Relaxed structures: LaH2I

Sheets with different numbers of (0001) layers were taken from layered LaH2I, stacked as in the bulk. Indices refer to the conventional cell of the ordered crystal (P-3m1). Each sheet stands free in vacuum, and its atoms and in-plane lattice relaxed.

LaH2I (P-3m1), relaxed in LDA (GPAW):
{"group": "P-3m1", "cell": {"a": 4.03, "c": 11.045}, "sites": [["H", "2c", 0, 0, 0.1345], ["H", "2d", "1/3", "2/3", 0.9346], ["I", "2d", "1/3", "2/3", 0.6493], ["La", "2d", "1/3", "2/3", 0.1525]]}

LaH2I (P-3m1), relaxed in r2SCAN+D3(BJ)+SOC (our DFT code):
{"group": "P-3m1", "cell": {"a": 4.101, "c": 11.42}, "sites": [["H", "2c", 0, 0, 0.1336], ["H", "2d", "1/3", "2/3", 0.9377], ["I", "2d", "1/3", "2/3", 0.6537], ["La", "2d", "1/3", "2/3", 0.1502]]}

LaH2I (P-3m1), relaxed in PBEsol+D3 (SIESTA):
{"group": "P-3m1", "cell": {"a": 4.042, "c": 11.098}, "sites": [["H", "2c", 0, 0, 0.1338], ["H", "2d", "1/3", "2/3", 0.9351], ["I", "2d", "1/3", "2/3", 0.6484], ["La", "2d", "1/3", "2/3", 0.1517]]}

A sheet of LaH2I (P-3m1), 1 layer, relaxed in HSE06+D3 (VASP):
8
Lattice="4.0888 0 0 -2.0444 3.541 0 0 0 21.0009" pbc="T T F"
I 0 2.361 6.563
La 2.044 1.18 8.789
H 0 0 8.978
H 0 2.361 9.79
H 2.044 1.18 11.211
H 0 0 12.022
La 0 2.361 12.212
I 2.044 1.18 14.438

A sheet of LaH2I (P-3m1), 1 layer, relaxed in rVV10 (VASP):
8
Lattice="4.1334 0 0 -2.0667 3.5797 0 0 0 21.0009" pbc="T T F"
I 0 2.386 6.49
La 2.067 1.193 8.769
H 0 0 8.953
H 0 2.386 9.785
H 2.067 1.193 11.216
H 0 0 12.048
La 0 2.386 12.232
I 2.067 1.193 14.511

A sheet of LaH2I (P-3m1), 1 layer, relaxed in r2SCAN+D3(BJ) (our DFT code):
8
Lattice="4.1058 0 0 -2.0529 3.5558 0 0 0 21.0009" pbc="T T F"
I 0 2.371 6.543
La 2.053 1.185 8.783
H 0 0 8.975
H 0 2.371 9.789
H 2.053 1.185 11.212
H 0 0 12.026
La 0 2.371 12.218
I 2.053 1.185 14.457

A sheet of LaH2I (P-3m1), 1 layer, relaxed in r2SCAN+D3(BJ)+SOC (our DFT code):
8
Lattice="4.1051 0 0 -2.0526 3.5552 0 0 0 21.0009" pbc="T T F"
I 0 2.37 6.542
La 2.053 1.185 8.784
H 0 0 8.975
H 0 2.37 9.789
H 2.053 1.185 11.212
H 0 0 12.026
La 0 2.37 12.217
I 2.053 1.185 14.459

A sheet of LaH2I (P-3m1), 1 layer, relaxed in PBEsol+D3 (SIESTA):
8
Lattice="4.0442 0 0 -2.0221 3.5024 0 0 0 21.0009" pbc="T T F"
I 0 2.335 6.59
La 2.022 1.167 8.814
H 0 0 9.016
H 0 2.335 9.781
H 2.022 1.167 11.22
H 0 0 11.985
La 0 2.335 12.187
I 2.022 1.167 14.411

A sheet of LaH2I (P-3m1), 2 layers, relaxed in HSE06+D3 (VASP):
16
Lattice="4.0873 0 0 -2.0437 3.5397 0 0 0 32.3999" pbc="T T F"
I 0 2.36 6.506
La 2.044 1.18 8.732
H 0 0 8.923
H 0 2.36 9.731
H 2.044 1.18 11.152
H 0 0 11.964
La 0 2.36 12.151
I 2.044 1.18 14.372
I 0 2.36 18.028
La 2.044 1.18 20.248
H 0 0 20.436
H 0 2.36 21.248
H 2.044 1.18 22.669
H 0 0 23.477
La 0 2.36 23.668
I 2.044 1.18 25.894

A sheet of LaH2I (P-3m1), 2 layers, relaxed in rVV10 (VASP):
16
Lattice="4.1338 0 0 -2.0669 3.58 0 0 0 32.3999" pbc="T T F"
I 0 2.387 6.483
La 2.067 1.193 8.761
H 0 0 8.947
H 0 2.387 9.775
H 2.067 1.193 11.206
H 0 0 12.04
La 0 2.387 12.22
I 2.067 1.193 14.496
I 0 2.387 17.904
La 2.067 1.193 20.18
H 0 0 20.36
H 0 2.387 21.194
H 2.067 1.193 22.625
H 0 0 23.453
La 0 2.387 23.639
I 2.067 1.193 25.917

A sheet of LaH2I (P-3m1), 2 layers, relaxed in r2SCAN+D3(BJ) (our DFT code):
16
Lattice="4.1039 0 0 -2.0519 3.5541 0 0 0 32.3999" pbc="T T F"
I 0 2.369 6.535
La 2.052 1.185 8.776
H 0 0 8.97
H 0 2.369 9.78
H 2.052 1.185 11.203
H 0 0 12.019
La 0 2.369 12.208
I 2.052 1.185 14.445
I 0 2.369 17.955
La 2.052 1.185 20.192
H 0 0 20.381
H 0 2.369 21.197
H 2.052 1.185 22.62
H 0 0 23.43
La 0 2.369 23.624
I 2.052 1.185 25.865

A sheet of LaH2I (P-3m1), 2 layers, relaxed in r2SCAN+D3(BJ)+SOC (our DFT code):
16
Lattice="4.1033 0 0 -2.0516 3.5535 0 0 0 32.3999" pbc="T T F"
I 0 2.369 6.517
La 2.052 1.185 8.76
H 0 0 8.953
H 0 2.369 9.765
H 2.052 1.185 11.188
H 0 0 12.006
La 0 2.369 12.194
I 2.052 1.185 14.435
I 0 2.369 17.965
La 2.052 1.185 20.206
H 0 0 20.394
H 0 2.369 21.212
H 2.052 1.185 22.635
H 0 0 23.447
La 0 2.369 23.64
I 2.052 1.185 25.883

A sheet of LaH2I (P-3m1), 2 layers, relaxed in PBEsol+D3 (SIESTA):
16
Lattice="4.0431 0 0 -2.0215 3.5014 0 0 0 32.3999" pbc="T T F"
I 0 2.334 6.737
La 2.022 1.167 8.961
H 0 0 9.166
H 0 2.334 9.926
H 2.022 1.167 11.366
H 0 0 12.135
La 0 2.334 12.332
I 2.022 1.167 14.55
I 0 2.334 17.85
La 2.022 1.167 20.068
H 0 0 20.265
H 0 2.334 21.034
H 2.022 1.167 22.474
H 0 0 23.234
La 0 2.334 23.439
I 2.022 1.167 25.663
